Relaxed surfaces of GaTi3N2 (P63/mmc)

Miller indices refer to the conventional cell with roughly a = 3.0 Å, c = 18.1 Å. A slab's termination, or an adsorbate's site, needn't be the most stable one. Unless it was free, the lattice is the bulk crystal's, which may come from another functional.

A (10-10) slab (8 Ga, 16 N and 24 Ti atoms), relaxed in RPBE:
48
Lattice="3.0368 0 0 0 18.3182 0 0 0 27.8498" pbc="T T F"
Ga 0 4.58 7.552
Ti 1.518 2.36 8.43
Ti 1.518 6.799 8.43
N 0 1.177 9.071
N 0 7.983 9.071
Ti 1.518 0.105 10.101
Ga 1.518 4.58 10.052
Ti 1.518 9.054 10.101
N 0 10.421 10.814
N 0 17.057 10.814
Ti 0 2.42 10.891
Ti 0 6.739 10.891
Ti 1.518 11.433 11.686
Ti 1.518 16.045 11.686
N 1.518 1.272 11.78
N 1.518 7.887 11.78
Ga 0 13.739 12.449
Ti 0 0.034 12.66
Ga 0 4.58 12.671
Ti 0 9.125 12.66
N 1.518 10.428 13.442
N 1.518 17.049 13.442
Ti 1.518 2.39 13.508
Ti 1.518 6.769 13.508
Ti 0 11.549 14.342
Ti 0 15.929 14.342
N 0 1.269 14.408
N 0 7.89 14.408
Ti 1.518 9.193 15.19
Ga 1.518 13.739 15.179
Ti 1.518 18.284 15.19
Ga 1.518 4.58 15.4
N 0 10.432 16.069
N 0 17.046 16.069
Ti 0 2.274 16.164
Ti 0 6.886 16.164
N 1.518 1.262 17.036
N 1.518 7.898 17.036
Ti 1.518 11.579 16.958
Ti 1.518 15.898 16.958
Ti 0 9.264 17.749
Ti 0 18.213 17.749
Ga 0 13.739 17.798
N 1.518 10.336 18.779
N 1.518 17.142 18.779
Ti 0 11.519 19.419
Ti 0 15.958 19.419
Ga 1.518 13.739 20.298

A (10-10) slab with O added as an adsorbate (16 Ga, 32 N, 1 O and 48 Ti atoms), relaxed in RPBE with the first 48 atoms held:
97
Lattice="6.0736 0 0 0 18.3182 0 0 0 27.8498" pbc="T T F"
Ga 0 4.58 6.302
Ga 3.037 4.58 6.302
Ti 1.518 2.36 7.18
Ti 4.555 2.36 7.18
Ti 1.518 6.799 7.18
Ti 4.555 6.799 7.18
N 0 1.177 7.821
N 3.037 1.177 7.821
N 0 7.983 7.821
N 3.037 7.983 7.821
Ga 1.518 4.58 8.802
Ga 4.555 4.58 8.802
Ti 1.518 0.105 8.851
Ti 4.555 0.105 8.851
Ti 1.518 9.054 8.851
Ti 4.555 9.054 8.851
Ti 0 2.42 9.641
Ti 3.037 2.42 9.641
Ti 0 6.739 9.641
Ti 3.037 6.739 9.641
N 0 10.421 9.564
N 3.037 10.421 9.564
N 0 17.057 9.564
N 3.037 17.057 9.564
Ti 1.518 11.433 10.436
Ti 4.555 11.433 10.436
Ti 1.518 16.045 10.436
Ti 4.555 16.045 10.436
N 1.518 1.272 10.53
N 4.555 1.272 10.53
N 1.518 7.887 10.53
N 4.555 7.887 10.53
Ga 0 13.739 11.199
Ga 3.037 13.739 11.199
Ti 0 0.034 11.41
Ti 3.037 0.034 11.41
Ga 0 4.58 11.421
Ga 3.037 4.58 11.421
Ti 0 9.125 11.41
Ti 3.037 9.125 11.41
N 1.518 10.428 12.192
N 4.555 10.428 12.192
N 1.518 17.049 12.192
N 4.555 17.049 12.192
Ti 1.518 2.39 12.258
Ti 4.555 2.39 12.258
Ti 1.518 6.769 12.258
Ti 4.555 6.769 12.258
Ti 0 11.548 13.091
Ti 3.036 11.548 13.091
Ti 0.001 15.93 13.1
Ti 3.036 15.93 13.1
N 0 1.268 13.156
N 3.037 1.268 13.156
N 0 7.892 13.156
N 3.037 7.892 13.156
Ti 1.518 9.192 13.942
Ti 4.555 9.194 13.945
Ga 1.518 13.736 13.937
Ga 4.555 13.739 13.909
Ti 1.518 18.289 13.939
Ti 4.555 18.292 13.937
Ga 1.518 4.579 14.139
Ga 4.555 4.58 14.149
N 0.008 10.438 14.821
N 3.029 10.438 14.821
N 0.004 17.048 14.823
N 3.033 17.048 14.823
Ti 0.001 2.284 14.904
Ti 3.036 2.284 14.904
Ti 0.001 6.877 14.905
Ti 3.036 6.877 14.905
Ti 1.518 11.579 15.72
Ti 4.555 11.574 15.706
Ti 1.518 15.877 15.73
Ti 4.555 15.896 15.715
N 1.518 1.271 15.776
N 4.555 1.269 15.776
N 1.518 7.887 15.783
N 4.555 7.89 15.769
Ti 0.012 9.262 16.49
Ti 3.024 9.262 16.49
Ti 3.038 18.226 16.486
Ti 6.072 18.226 16.486
Ga 3.075 13.722 16.569
Ga 6.036 13.722 16.569
N 4.555 10.304 17.443
N 1.518 10.337 17.548
N 1.518 17.175 17.53
N 4.555 17.16 17.518
Ti 3.099 11.505 18.236
Ti 6.012 11.505 18.236
Ti 0.017 15.99 18.158
Ti 3.02 15.99 18.158
Ga 1.518 13.761 18.963
Ga 4.555 13.982 19.201
O 4.555 12.059 19.528
